Relaxed point defects in HfSbRh (F-43m)

Each is one defect in a periodic cell, named by the atoms that it adds and removes. Nearby atoms may have rearranged, and its site needn't be the most stable one. Unless it was free, the lattice is the bulk crystal's, which may come from another functional.

One Rh vacancy (Hf20Rh19Sb20), relaxed in r2SCAN:
59
Lattice="-3.1325 6.265 9.3975 6.265 12.53 12.53 6.265 0 -18.7949" pbc="T T T"
Rh 4.709 1.573 -14.101
Sb 6.267 3.134 -12.533
Rh 4.693 4.704 -10.957
Sb 3.132 3.141 -9.397
Sb 6.229 6.301 -9.361
Hf 3.198 6.332 -9.329
Hf 3.135 3.135 -6.267
Sb 3.168 6.301 -6.299
Hf 6.199 6.332 -6.331
Sb 6.23 9.361 -6.3
Hf 9.4 9.399 -6.264
Rh 4.704 4.704 -4.703
Rh 7.826 7.824 -4.708
Sb 3.131 3.134 -3.128
Hf 3.132 6.263 -3.129
Sb 6.264 6.266 -3.14
Hf 6.263 9.394 -3.136
Hf 9.402 12.534 -3.133
Rh 1.573 4.692 -1.56
Rh 4.7 7.832 -1.561
Rh 7.831 10.964 -1.565
Sb 0.035 3.096 0.036
Hf 0.002 6.263 0.003
Sb 3.133 6.257 0.001
Hf 3.13 9.4 0.003
Sb 6.265 9.399 0.006
Hf 6.261 12.534 0.003
Sb 9.402 12.528 0
Hf 9.406 15.664 0.001
Rh 1.566 7.831 1.567
Rh 4.693 10.971 1.574
Rh 7.835 14.095 1.566
Hf 0.067 3.066 3.067
Sb 0 6.257 3.133
Hf 3.13 6.263 3.131
Sb 3.132 9.406 3.134
Hf 6.263 9.399 3.133
Sb 6.261 12.529 3.132
Rh 1.559 4.692 4.694
Rh 4.695 7.83 4.701
Rh 7.837 17.236 4.693
Hf 0 6.263 6.264
Sb 3.127 6.263 6.266
Hf 3.124 9.399 6.266
Hf 6.265 12.529 6.258
Sb 6.264 15.664 6.261
Rh 1.556 7.838 7.837
Rh 4.699 10.964 7.832
Rh 7.83 14.097 7.828
Sb 3.124 9.397 9.399
Hf 3.133 12.529 9.407
Sb 6.266 12.531 9.407
Hf 6.267 15.659 9.403
Hf -0.067 9.331 9.464
Rh 1.561 10.958 10.959
Rh 4.704 14.089 10.974
Sb 3.136 12.529 12.532
Rh 4.704 17.224 14.102
Sb 3.141 15.661 15.662
